Relaxed structures from a DFT study of CHCHCHC(CH)CHC adsorbed on Rh(111)

They can include metastable forms and reference structures, such as a clean host or a free molecule. Learned potentials proposed many of the starting structures, and made any amorphous part.

A slab (C7H5Rh64), relaxed in rev-vdW-DF2 with the first 32 atoms held:
76
Lattice="10.7803 0 0 -5.3901 9.336 0 0 0 22.5" pbc="T T F"
Rh 0 1.556 6
Rh 2.695 1.556 6
Rh 5.39 1.556 6
Rh 8.085 1.556 6
Rh -1.347 3.89 6
Rh 1.347 3.89 6
Rh 4.043 3.89 6
Rh 6.738 3.89 6
Rh -2.695 6.224 6
Rh 0 6.224 6
Rh 2.695 6.224 6
Rh 5.39 6.224 6
Rh -4.043 8.558 6
Rh -1.348 8.558 6
Rh 1.348 8.558 6
Rh 4.043 8.558 6
Rh 1.347 0.778 8.2
Rh 4.043 0.778 8.2
Rh 6.738 0.778 8.2
Rh 9.433 0.778 8.2
Rh 0 3.112 8.2
Rh 2.695 3.112 8.2
Rh 5.39 3.112 8.2
Rh 8.085 3.112 8.2
Rh -1.347 5.446 8.2
Rh 1.347 5.446 8.2
Rh 4.043 5.446 8.2
Rh 6.738 5.446 8.2
Rh -2.695 7.78 8.2
Rh 0 7.78 8.2
Rh 2.695 7.78 8.2
Rh 5.39 7.78 8.2
Rh 4.046 7.008 10.346
Rh -0.003 0.006 10.353
Rh 2.706 0.022 10.386
Rh 5.392 0 10.387
Rh 1.356 2.345 10.38
Rh 4.032 2.344 10.369
Rh 6.717 2.329 10.37
Rh 9.422 2.333 10.361
Rh 0.018 4.66 10.372
Rh 2.691 4.671 10.367
Rh 5.364 4.658 10.391
Rh 8.077 4.669 10.356
Rh -4.042 7.006 10.358
Rh -1.332 6.996 10.379
Rh 1.341 7.008 10.35
Rh 2.682 9.322 10.375
Rh -0.052 1.535 12.517
Rh 8.057 1.54 12.532
Rh -1.409 3.871 12.519
Rh 6.746 3.89 12.534
Rh -2.712 6.224 12.53
Rh 5.436 6.243 12.523
Rh -1.391 8.546 12.527
Rh -4.049 8.559 12.525
Rh 4.075 8.587 12.518
Rh 5.395 1.549 12.562
Rh 1.262 3.851 12.627
Rh -0.054 6.172 12.604
Rh 2.793 6.264 12.574
Rh 2.657 1.522 12.669
Rh 1.329 8.564 12.68
Rh 4.066 3.916 12.784
C 1.358 6.962 13.811
C 3.776 2.463 14.177
C 3.196 5.109 14.181
C 1.811 4.721 14.545
C 0.899 5.897 14.645
H 4.622 1.99 14.72
C 2.463 2.285 14.731
C 1.453 3.347 14.745
H 3.822 5.54 14.979
H 0.489 3.113 15.205
H 2.291 1.447 15.418
H 0.134 5.981 15.423

A slab (C7H5Rh64), relaxed in rev-vdW-DF2 with the first 32 atoms held:
76
Lattice="10.7803 0 0 -5.3901 9.336 0 0 0 22.5" pbc="T T F"
Rh 0 1.556 6
Rh 2.695 1.556 6
Rh 5.39 1.556 6
Rh 8.085 1.556 6
Rh -1.347 3.89 6
Rh 1.347 3.89 6
Rh 4.043 3.89 6
Rh 6.738 3.89 6
Rh -2.695 6.224 6
Rh 0 6.224 6
Rh 2.695 6.224 6
Rh 5.39 6.224 6
Rh -4.043 8.558 6
Rh -1.348 8.558 6
Rh 1.348 8.558 6
Rh 4.043 8.558 6
Rh 1.347 0.778 8.2
Rh 4.043 0.778 8.2
Rh 6.738 0.778 8.2
Rh 9.433 0.778 8.2
Rh 0 3.112 8.2
Rh 2.695 3.112 8.2
Rh 5.39 3.112 8.2
Rh 8.085 3.112 8.2
Rh -1.347 5.446 8.2
Rh 1.347 5.446 8.2
Rh 4.043 5.446 8.2
Rh 6.738 5.446 8.2
Rh -2.695 7.78 8.2
Rh 0 7.78 8.2
Rh 2.695 7.78 8.2
Rh 5.39 7.78 8.2
Rh 2.692 0.015 10.379
Rh 5.389 0.016 10.373
Rh 8.073 0.013 10.374
Rh 10.77 0.008 10.361
Rh 1.347 2.326 10.376
Rh 4.044 2.337 10.382
Rh 6.721 2.347 10.361
Rh 9.418 2.336 10.379
Rh 0.004 4.64 10.394
Rh -2.689 4.665 10.357
Rh 2.698 4.653 10.382
Rh 5.368 4.667 10.353
Rh -1.352 7.003 10.357
Rh 1.339 6.993 10.36
Rh 4.028 6.997 10.361
Rh 6.728 7 10.361
Rh -0.01 1.515 12.539
Rh -0.025 6.195 12.528
Rh 2.673 6.245 12.537
Rh -2.704 6.278 12.52
Rh 5.356 6.276 12.522
Rh -1.349 8.515 12.513
Rh 1.342 8.511 12.517
Rh -4.059 8.561 12.526
Rh 4.026 8.56 12.526
Rh 5.367 1.489 12.63
Rh 8.036 1.486 12.636
Rh 1.304 3.896 12.554
Rh 6.719 4.016 12.598
Rh 2.673 1.515 12.67
Rh -1.364 3.881 12.686
Rh 4.042 3.916 12.779
C 8.023 3.116 13.847
C 2.907 2.974 14.175
C 5.497 3.776 14.192
C 5.847 2.383 14.556
C 4.827 1.394 14.743
C 3.401 1.746 14.731
C 7.325 2.178 14.661
H 2.071 3.47 14.714
H 5.538 4.537 14.987
H 5.096 0.435 15.197
H 2.763 1.186 15.425
H 7.772 1.554 15.442

A slab (C7H5Rh64), relaxed in rev-vdW-DF2 with the first 32 atoms held:
76
Lattice="10.7803 0 0 -5.3901 9.336 0 0 0 22.5" pbc="T T F"
Rh 0 1.556 6
Rh 2.695 1.556 6
Rh 5.39 1.556 6
Rh 8.085 1.556 6
Rh -1.347 3.89 6
Rh 1.347 3.89 6
Rh 4.043 3.89 6
Rh 6.738 3.89 6
Rh -2.695 6.224 6
Rh 0 6.224 6
Rh 2.695 6.224 6
Rh 5.39 6.224 6
Rh -4.043 8.558 6
Rh -1.348 8.558 6
Rh 1.348 8.558 6
Rh 4.043 8.558 6
Rh 1.347 0.778 8.2
Rh 4.043 0.778 8.2
Rh 6.738 0.778 8.2
Rh 9.433 0.778 8.2
Rh 0 3.112 8.2
Rh 2.695 3.112 8.2
Rh 5.39 3.112 8.2
Rh 8.085 3.112 8.2
Rh -1.347 5.446 8.2
Rh 1.347 5.446 8.2
Rh 4.043 5.446 8.2
Rh 6.738 5.446 8.2
Rh -2.695 7.78 8.2
Rh 0 7.78 8.2
Rh 2.695 7.78 8.2
Rh 5.39 7.78 8.2
Rh 10.76 0.012 10.344
Rh 2.694 0.014 10.358
Rh 5.375 0.003 10.388
Rh 8.078 0.013 10.406
Rh 1.357 2.336 10.352
Rh 4.066 2.333 10.351
Rh 6.755 2.318 10.386
Rh 9.426 2.336 10.37
Rh -2.681 4.67 10.375
Rh -0.015 4.679 10.39
Rh 2.692 4.674 10.359
Rh 5.41 4.664 10.372
Rh -4.043 7.012 10.367
Rh -1.361 7.029 10.384
Rh 1.334 7.018 10.373
Rh 4.043 7.005 10.35
Rh 0.048 1.645 12.522
Rh 5.4 1.566 12.541
Rh 4.051 3.898 12.533
Rh 6.721 3.882 12.543
Rh 1.381 3.961 12.512
Rh -2.728 6.226 12.525
Rh 2.681 6.239 12.517
Rh 5.364 6.206 12.52
Rh -0.041 6.275 12.549
Rh -4.148 8.52 12.531
Rh 2.704 1.647 12.581
Rh 3.968 8.519 12.581
Rh 1.257 8.568 12.563
Rh -1.347 3.94 12.677
Rh -1.448 8.602 12.779
Rh 8.155 1.497 12.911
C 2.397 0.178 13.844
C 9.378 0.3 14.233
C 8.451 2.951 14.274
C -0.035 0.857 14.478
C 0.114 2.279 14.634
C -4.233 9.249 14.552
C -1.002 3.224 14.73
H 7.613 3.394 14.839
H 1.084 2.643 14.99
H 3.398 9.27 15.09
H -4.297 8.426 15.274
H -0.844 4.067 15.415
